Relaxed structures: P-3m1 ZrTe2(0001) on Ia-3 Lu2O3(110)

11 cells of ZrTe2(0001) on 2 of Lu2O3(110), with [5-4-10] along [001]; the film is strained by +2.1% and −4.2% in the plane and +1.0% along its normal. The learned potential PET-MAD placed the film on the substrate, for up to three pairs of terminations. DFT then relaxed up to 6 Å on each side of the interface, with the rest of the substrate held and the rest of the film rigid, and the same atoms of each slab alone.

The interface (80 Lu, 120 O, 44 Te and 22 Zr atoms), relaxed in r2SCAN+rVV10:
266
Lattice="5.9118 8.3605 0 -11.8235 8.3605 0 0 0 43.2" pbc="T T F"
O 0.826 4.126 6.622
O -2.13 12.486 6.622
O -8.106 10.649 6.705
O 0.762 10.649 6.705
O -2.43 5.718 6.844
O -5.386 14.079 6.844
O -6.493 6.754 6.863
O 2.374 6.754 6.863
Lu -7.642 8.573 6.852
Lu 1.225 8.573 6.852
Lu 1.488 2.146 7.026
Lu -1.467 10.507 7.026
Lu -4.407 6.322 7.063
Lu 4.46 6.322 7.063
O -0.664 1.874 7.213
Lu -1.201 4.028 7.204
O -9.637 8.367 7.245
O -0.769 8.367 7.245
O -3.62 10.235 7.213
Lu -4.157 12.388 7.204
Lu -7.2 5.172 8.294
Lu 1.668 5.172 8.294
O -4.957 5.049 8.604
Lu -1.661 7.018 8.623
O -3.788 7.588 8.575
O 5.08 7.588 8.575
O -6.746 9.131 8.633
O 2.121 9.131 8.633
O -7.913 13.41 8.604
Lu -4.617 15.379 8.623
Lu -7.57 11.251 8.708
Lu 1.298 11.251 8.708
O 1.997 2.998 8.903
O -2.498 3.281 8.871
O -0.438 5.22 8.86
O -0.959 11.359 8.903
O -5.454 11.641 8.871
O -3.393 13.58 8.86
Lu -1.642 1.225 8.968
Lu -4.598 9.585 8.968
O -9.585 8.261 10.223
O -0.718 8.261 10.223
O -6.9 6.208 10.302
O 1.968 6.208 10.302
Lu -4.64 6.411 10.351
Lu 4.228 6.411 10.351
O -0.435 2.232 10.496
O -3.391 10.593 10.496
Lu -1.466 4.191 10.567
O -2.509 6.129 10.643
Lu -7.395 8.357 10.582
Lu 1.472 8.357 10.582
Lu -4.421 12.552 10.567
O -5.465 14.489 10.643
Lu -10.138 10.319 10.795
Lu -1.271 10.319 10.795
O -7.888 10.516 10.802
O 0.979 10.516 10.802
O -5.194 8.432 10.908
O 3.674 8.432 10.908
O -2.507 3.132 12.23
O -4.941 5.407 12.238
Lu -10.15 7.177 12.153
Lu -1.282 7.177 12.153
O -5.463 11.492 12.23
O -7.896 13.767 12.238
O -0.449 5.082 12.315
O -3.405 13.442 12.315
Lu -1.282 1.322 12.393
Lu -7.194 5.503 12.393
Lu 1.674 5.503 12.393
Lu -4.238 9.683 12.393
O 1.985 3.361 12.473
O -8.035 7.595 12.549
O 0.832 7.595 12.549
O -0.971 11.721 12.473
Lu -4.63 3.274 12.634
O -10.991 9.131 12.557
O -2.123 9.131 12.557
Lu -7.586 11.634 12.634
O -5.079 8.356 13.884
O 3.788 8.356 13.884
Lu -1.674 4.319 13.963
O -2.252 6.504 13.969
Lu -4.63 12.679 13.963
O -5.208 14.865 13.969
O -8.164 10.13 14.119
O 0.703 10.13 14.119
Lu 1.478 2.09 14.204
Lu -4.434 6.27 14.204
Lu 4.434 6.27 14.204
Lu -1.478 10.451 14.204
O -0.704 2.41 14.289
O -3.659 10.771 14.289
O -6.615 6.037 14.439
O 2.252 6.037 14.439
Lu -7.194 8.222 14.444
Lu 1.674 8.222 14.444
O -3.788 4.185 14.524
O -6.744 12.545 14.524
Lu -1.282 0.906 15.774
O 2.123 3.41 15.85
Lu -4.238 9.267 15.774
O -0.832 11.77 15.85
O -0.832 4.946 15.858
O -10.852 9.18 15.935
O -1.985 9.18 15.935
O -3.788 13.306 15.858
Lu -1.674 7.038 16.014
Lu -7.586 11.219 16.014
Lu 1.282 11.219 16.014
Lu -4.63 15.399 16.014
O -8.419 7.459 16.093
O 0.449 7.459 16.093
O -3.927 7.134 16.17
O 4.941 7.134 16.17
O -6.361 9.409 16.178
O 2.507 9.409 16.178
Lu -7.586 5.364 16.254
Lu 1.282 5.364 16.254
O -3.659 4.094 17.504
O -6.615 12.454 17.504
O -0.971 2.046 17.589
Lu 1.282 2.229 17.584
O -3.927 10.406 17.589
Lu -1.674 10.589 17.584
O -6.361 6.411 17.739
O 2.507 6.411 17.739
Lu -1.478 4.18 17.824
Lu -7.39 8.361 17.824
Lu 1.478 8.361 17.824
Lu -4.434 12.541 17.824
O -8.419 10.31 17.909
O 0.449 10.31 17.909
O 0.704 4.267 18.144
Lu -4.238 6.132 18.064
O -1.985 6.315 18.059
O -2.252 12.627 18.144
Lu -7.194 14.492 18.064
O -4.941 14.675 18.059
Lu -4.224 3.011 19.381
Lu -7.18 11.37 19.379
O -8.432 7.305 19.458
O 0.436 7.3 19.452
O -6.352 9.261 19.545
O 2.515 9.261 19.534
O -10.855 9.571 19.476
O -1.981 9.566 19.474
Lu -1.286 1.331 19.619
Lu -7.176 5.498 19.617
Lu 1.694 5.494 19.618
Lu -4.238 9.687 19.616
O -3.922 7.547 19.702
O 4.946 7.548 19.709
O -2.106 3.439 19.816
O -5.071 4.962 19.787
Lu -1.695 7.448 19.841
O -5.059 11.797 19.808
O -8.016 13.324 19.796
Lu -4.652 15.815 19.841
O 0.855 4.142 21.131
O -8.207 10.643 21.123
O 0.684 10.643 21.141
O -2.078 12.49 21.128
Lu -7.586 8.47 21.183
Lu 1.288 8.464 21.17
O -2.271 5.968 21.383
O -5.212 14.326 21.383
Lu -4.478 6.295 21.518
Lu 4.393 6.3 21.528
O -6.64 6.57 21.507
O 2.235 6.571 21.492
Lu -10.36 10.423 21.467
Lu -1.48 10.41 21.463
O -0.72 1.853 21.669
O -3.669 10.215 21.663
Lu -1.29 4.058 21.777
O -9.698 8.338 21.802
O -0.828 8.336 21.797
Lu -4.233 12.408 21.756
Lu 1.687 4.982 22.916
Lu -1.247 13.314 22.908
O -4.991 4.875 22.968
O 2.197 9.132 22.965
O -6.727 9.154 23.007
O -7.971 13.274 22.995
Lu -1.711 7.025 23.108
O -3.728 7.67 23.081
O 5.188 7.661 23.123
Lu -7.615 11.224 23.078
Lu 1.278 11.189 23.098
Lu -4.621 15.355 23.106
O -5.467 11.557 23.246
O -2.484 3.186 23.301
O -0.364 5.438 23.329
Lu -4.759 9.526 23.319
Lu 4.157 9.528 23.342
O -3.29 13.746 23.344
O 2.021 2.892 23.364
O -0.899 11.209 23.37
Te 0.158 2 26.05
Te -2.574 5.012 26.03
Te 1.208 5.797 26.123
Te -9.013 7.353 26.112
Te -5.266 8.064 26.148
Te -1.495 8.848 26.067
Te 2.243 9.605 26.13
Te -4.19 11.886 26.088
Te -0.452 12.659 26.132
Te -6.901 14.883 26.086
Te -7.937 11.125 26.208
Zr -4.205 3.518 27.876
Zr -0.469 4.224 27.85
Zr -6.908 6.527 27.927
Zr -3.107 7.238 27.886
Zr 0.63 8.021 27.895
Zr 4.412 8.775 27.861
Zr -9.591 9.566 27.942
Zr -2.061 11.091 27.898
Zr -4.759 14.101 27.866
Zr 3.329 5.012 27.959
Zr -5.767 10.328 27.953
Te -2.064 2.682 29.655
Te 1.67 3.449 29.691
Te -4.74 5.731 29.692
Te -0.972 6.462 29.673
Te 2.777 7.278 29.696
Te -11.214 7.99 29.685
Te -7.437 8.764 29.711
Te -3.635 9.488 29.698
Te 0.089 10.29 29.659
Te -6.346 12.571 29.722
Te -2.618 13.329 29.689
Te 0.061 1.884 32.883
Te -2.626 4.924 32.883
Te 1.136 5.684 32.883
Te -9.075 7.204 32.883
Te -5.313 7.964 32.883
Te -1.551 8.724 32.883
Te 2.211 9.484 32.883
Te -8.001 11.004 32.883
Te -4.239 11.764 32.883
Te -0.476 12.524 32.883
Te -6.926 14.805 32.883
Zr -4.262 3.36 34.667
Zr -0.5 4.12 34.667
Zr 3.262 4.88 34.667
Zr -6.949 6.4 34.667
Zr -3.187 7.16 34.667
Zr 0.575 7.92 34.667
Zr 4.337 8.681 34.667
Zr -9.636 9.441 34.667
Zr -5.874 10.201 34.667
Zr -2.112 10.961 34.667
Zr -4.799 14.001 34.667
Te -2.119 2.567 36.459
Te 1.643 3.327 36.459
Te -4.806 5.607 36.459
Te -1.044 6.367 36.459
Te 2.718 7.127 36.459
Te -7.494 8.647 36.459
Te -3.732 9.407 36.459
Te 0.03 10.167 36.459
Te -6.419 12.447 36.459
Te -2.657 13.207 36.459
Te -5.344 16.247 36.459

The strained slab of P-3m1 ZrTe2(0001) alone (44 Te and 22 Zr atoms), relaxed in r2SCAN+rVV10:
66
Lattice="5.9118 8.3605 0 -11.8235 8.3605 0 0 0 24" pbc="T T F"
Te 0.123 2.012 6.797
Te -2.564 5.052 6.797
Te 1.198 5.812 6.797
Te -9.014 7.332 6.797
Te -5.252 8.092 6.796
Te -1.49 8.851 6.796
Te 2.272 9.611 6.796
Te -7.939 11.132 6.797
Te -4.176 11.893 6.797
Te -0.414 12.652 6.796
Te -6.864 14.933 6.797
Zr -4.193 3.481 8.586
Zr -0.43 4.242 8.587
Zr 3.333 5.002 8.587
Zr -6.878 6.521 8.586
Zr -3.118 7.281 8.587
Zr 0.645 8.041 8.588
Zr 4.407 8.802 8.587
Zr -9.567 9.562 8.588
Zr -5.805 10.322 8.586
Zr -2.043 11.08 8.586
Zr -4.727 14.124 8.587
Te -2.053 2.702 10.373
Te 1.709 3.462 10.373
Te -4.741 5.741 10.373
Te -0.979 6.502 10.373
Te 2.784 7.262 10.373
Te -11.19 8.022 10.374
Te -7.426 8.782 10.372
Te -3.665 9.542 10.372
Te 0.097 10.302 10.373
Te -6.351 12.582 10.372
Te -2.589 13.341 10.372
Te 0.079 1.897 13.628
Te -2.608 4.937 13.628
Te 1.154 5.697 13.628
Te -9.057 7.217 13.628
Te -5.295 7.977 13.628
Te -1.533 8.737 13.628
Te 2.229 9.497 13.628
Te -7.982 11.017 13.628
Te -4.22 11.777 13.628
Te -0.458 12.537 13.628
Te -6.907 14.817 13.628
Zr -4.243 3.373 15.412
Zr -0.481 4.133 15.412
Zr 3.281 4.893 15.412
Zr -6.931 6.413 15.412
Zr -3.169 7.173 15.412
Zr 0.594 7.933 15.412
Zr 4.356 8.693 15.412
Zr -9.618 9.453 15.412
Zr -5.856 10.213 15.412
Zr -2.094 10.973 15.412
Zr -4.781 14.014 15.412
Te -2.101 2.579 17.204
Te 1.661 3.34 17.204
Te -4.788 5.62 17.204
Te -1.026 6.38 17.204
Te 2.736 7.14 17.204
Te -7.475 8.66 17.204
Te -3.713 9.42 17.204
Te 0.049 10.18 17.204
Te -6.4 12.46 17.204
Te -2.638 13.22 17.204
Te -5.325 16.26 17.204

The interface (80 Lu, 120 O, 44 Te and 22 Zr atoms), relaxed in r2SCAN+rVV10:
266
Lattice="5.9118 8.3605 0 -11.8235 8.3605 0 0 0 43.2" pbc="T T F"
O -3.636 7.742 6.699
O 5.231 7.742 6.699
O -6.857 9.109 6.698
O 2.011 9.109 6.698
Lu 1.667 4.94 6.771
O -5.064 4.956 6.776
O -8.02 13.316 6.776
Lu -1.288 13.3 6.771
O -0.438 5.33 6.866
O -3.394 13.69 6.866
O 1.951 2.932 7.04
Lu -1.708 7.018 6.984
Lu -7.609 11.172 6.963
Lu 1.258 11.172 6.963
O -1.005 11.293 7.04
Lu -4.664 15.379 6.984
O -2.59 3.157 7.091
Lu -4.771 9.493 7.143
Lu 4.097 9.493 7.143
O -5.546 11.518 7.091
Lu -4.627 6.384 8.277
Lu 4.241 6.384 8.277
O -9.61 8.266 8.308
O -0.742 8.266 8.308
O -6.918 6.172 8.438
O 1.949 6.173 8.438
Lu -1.437 4.136 8.528
Lu -4.393 12.496 8.528
O -0.464 2.188 8.593
Lu -7.423 8.334 8.611
Lu 1.444 8.334 8.611
O -3.42 10.548 8.593
O -2.495 6.112 8.706
O -5.451 14.472 8.706
Lu -10.188 10.306 8.909
Lu -1.321 10.306 8.909
O -5.255 8.445 8.969
O 3.612 8.445 8.969
O -7.92 10.463 8.953
O 0.948 10.463 8.953
O -2.499 3.146 10.319
O -4.913 5.439 10.291
Lu -1.287 7.152 10.27
O -5.455 11.506 10.319
O -7.869 13.799 10.291
Lu -4.243 15.513 10.27
O -0.446 5.077 10.412
O -3.402 13.438 10.412
Lu -1.303 1.327 10.482
Lu -7.19 5.506 10.504
Lu 1.678 5.506 10.504
Lu -4.259 9.687 10.482
O 1.973 3.367 10.572
O -0.983 11.727 10.572
Lu -4.619 3.291 10.719
O -8.06 7.6 10.655
O 0.807 7.6 10.655
O -11.003 9.106 10.668
O -2.136 9.106 10.668
Lu -7.575 11.652 10.719
O -5.079 8.356 11.993
O 3.788 8.356 11.993
Lu -1.674 4.319 12.072
O -2.252 6.504 12.078
Lu -4.63 12.679 12.072
O -5.208 14.865 12.078
O -8.164 10.13 12.228
O 0.703 10.13 12.228
Lu 1.478 2.09 12.313
Lu -4.434 6.27 12.313
Lu 4.434 6.27 12.313
Lu -1.478 10.451 12.313
O -0.704 2.41 12.398
O -3.659 10.771 12.398
O -6.615 6.037 12.548
O 2.252 6.037 12.548
O -3.788 4.185 12.633
Lu -7.194 8.222 12.553
Lu 1.674 8.222 12.553
O -6.744 12.545 12.633
Lu -1.282 0.906 13.883
Lu -4.238 9.267 13.883
O 2.123 3.41 13.959
O -0.832 4.946 13.967
O -10.852 9.18 14.044
O -1.985 9.18 14.044
O -0.832 11.77 13.959
O -3.788 13.306 13.967
Lu -1.674 7.038 14.123
Lu -7.586 11.219 14.123
Lu 1.282 11.219 14.123
Lu -4.63 15.399 14.123
O -8.419 7.459 14.202
O 0.449 7.459 14.202
O -3.927 7.134 14.279
O 4.941 7.134 14.279
O -6.361 9.409 14.287
O 2.507 9.409 14.287
Lu -7.586 5.364 14.363
Lu 1.282 5.364 14.363
O -3.659 4.094 15.613
O -6.615 12.454 15.613
O -0.971 2.046 15.698
Lu 1.282 2.229 15.693
O -3.927 10.406 15.698
Lu -1.674 10.589 15.693
O -6.361 6.411 15.848
O 2.507 6.411 15.848
Lu -1.478 4.18 15.933
Lu -7.39 8.361 15.933
Lu 1.478 8.361 15.933
Lu -4.434 12.541 15.933
O -8.419 10.31 16.018
O 0.449 10.31 16.018
Lu -4.238 6.132 16.173
O -1.985 6.315 16.168
Lu -7.194 14.492 16.173
O -4.941 14.675 16.168
O 0.704 4.267 16.253
O -2.252 12.627 16.253
Lu -4.238 2.997 17.503
Lu -7.194 11.357 17.503
O -8.419 7.312 17.579
O 0.449 7.312 17.579
O -10.852 9.587 17.587
O -1.985 9.587 17.587
Lu -1.282 1.322 17.743
Lu -7.194 5.503 17.743
Lu 1.674 5.503 17.743
O -6.361 9.262 17.664
O 2.507 9.262 17.664
Lu -4.238 9.683 17.743
O -3.927 7.541 17.822
O 4.941 7.541 17.822
O -2.123 3.414 17.899
O -5.079 4.951 17.907
O -5.079 11.775 17.899
O -8.035 13.311 17.907
Lu -10.542 7.454 17.983
Lu -1.674 7.454 17.983
O 0.818 4.181 19.226
O -2.135 12.543 19.224
Lu -7.595 8.507 19.303
Lu 1.274 8.506 19.303
O -8.17 10.68 19.302
O 0.703 10.68 19.304
O -2.255 5.95 19.488
Lu -4.43 6.281 19.538
Lu 4.437 6.284 19.536
Lu -10.349 10.441 19.536
Lu -1.478 10.444 19.527
O -5.208 14.314 19.487
O -6.611 6.605 19.613
O 2.25 6.602 19.616
O -0.703 1.855 19.804
Lu -1.269 4.032 19.771
O -3.658 10.218 19.803
Lu -4.225 12.399 19.764
O -9.712 8.354 19.881
O -0.851 8.353 19.886
Lu -7.165 5.12 21.113
Lu 1.695 5.115 21.12
O -4.952 5.015 21.238
O -3.809 7.599 21.235
O 5.066 7.589 21.225
O -6.718 9.17 21.179
O 2.171 9.166 21.164
O -7.911 13.37 21.219
Lu -1.702 7.021 21.447
Lu 1.31 11.247 21.359
Lu -7.566 11.257 21.35
O 2 2.955 21.475
O -2.461 3.283 21.488
O -0.457 5.214 21.547
O -0.939 11.321 21.457
O -5.415 11.645 21.48
O -3.401 13.584 21.53
Lu -4.652 15.401 21.451
Lu -1.609 1.202 21.734
Lu -4.574 9.576 21.732
O -6.886 6.328 22.818
O 2.007 6.286 22.837
O -0.703 8.303 22.811
O -9.601 8.376 22.815
Lu -4.691 6.498 22.859
Lu 4.2 6.462 22.852
Lu -1.453 4.199 23.047
Lu -7.37 8.404 23.029
Lu 1.522 8.368 23.014
Lu -4.381 12.575 23.024
O -0.351 2.352 23.114
O -3.285 10.713 23.102
O -2.684 5.887 23.201
Lu -1.184 10.25 23.205
O -5.608 14.248 23.163
Lu -10.072 10.312 23.265
O 0.934 10.489 23.325
O -7.939 10.559 23.328
O 3.623 8.42 23.437
O -5.283 8.466 23.454
Te -0.369 0.354 25.966
Te -3.052 3.37 26.019
Te 0.771 4.165 25.984
Te -1.933 7.214 26.041
Te -4.62 10.198 26.042
Te -7.327 13.246 26.021
Te -3.532 14.01 26.032
Te -5.681 6.393 26.095
Te 1.796 7.944 26.139
Te -8.348 9.422 26.098
Te -0.869 10.999 26.183
Zr 1.295 1.874 27.784
Zr -1.388 4.973 27.787
Zr -4.055 8.008 27.844
Zr 3.488 9.521 27.831
Zr -6.738 11.022 27.838
Zr -5.692 14.867 27.783
Zr -5.109 4.191 27.91
Zr 2.398 5.695 27.854
Zr -7.813 7.18 27.874
Zr -0.325 8.719 27.938
Zr -3.059 11.78 27.907
Te -0.811 2.717 29.594
Te -3.485 5.749 29.645
Te 0.243 6.446 29.648
Te 4.006 7.265 29.611
Te -9.991 8.012 29.609
Te -6.216 8.773 29.637
Te -8.913 11.787 29.604
Te -5.184 12.629 29.635
Te -2.468 9.546 29.689
Te 1.342 10.293 29.659
Te -1.382 13.326 29.67
Te -0.268 0.468 32.841
Te -2.955 3.508 32.841
Te 0.807 4.269 32.841
Te -5.643 6.549 32.841
Te -1.881 7.309 32.841
Te 1.881 8.069 32.841
Te -8.33 9.589 32.841
Te -4.568 10.349 32.841
Te -0.806 11.109 32.841
Te -7.255 13.389 32.841
Te -3.493 14.149 32.841
Zr 1.367 2.032 34.625
Zr -5.082 4.312 34.625
Zr -1.32 5.072 34.625
Zr 2.442 5.832 34.625
Zr -7.769 7.352 34.625
Zr -4.007 8.113 34.625
Zr -0.245 8.873 34.625
Zr 3.517 9.633 34.625
Zr -6.694 11.153 34.625
Zr -2.932 11.913 34.625
Zr -5.619 14.953 34.625
Te -0.775 2.826 36.417
Te -3.462 5.866 36.417
Te 0.3 6.626 36.417
Te 4.062 7.386 36.417
Te -9.912 8.146 36.417
Te -6.15 8.906 36.417
Te -2.388 9.666 36.417
Te 1.374 10.426 36.417
Te -8.837 11.946 36.417
Te -5.075 12.706 36.417
Te -1.313 13.466 36.417
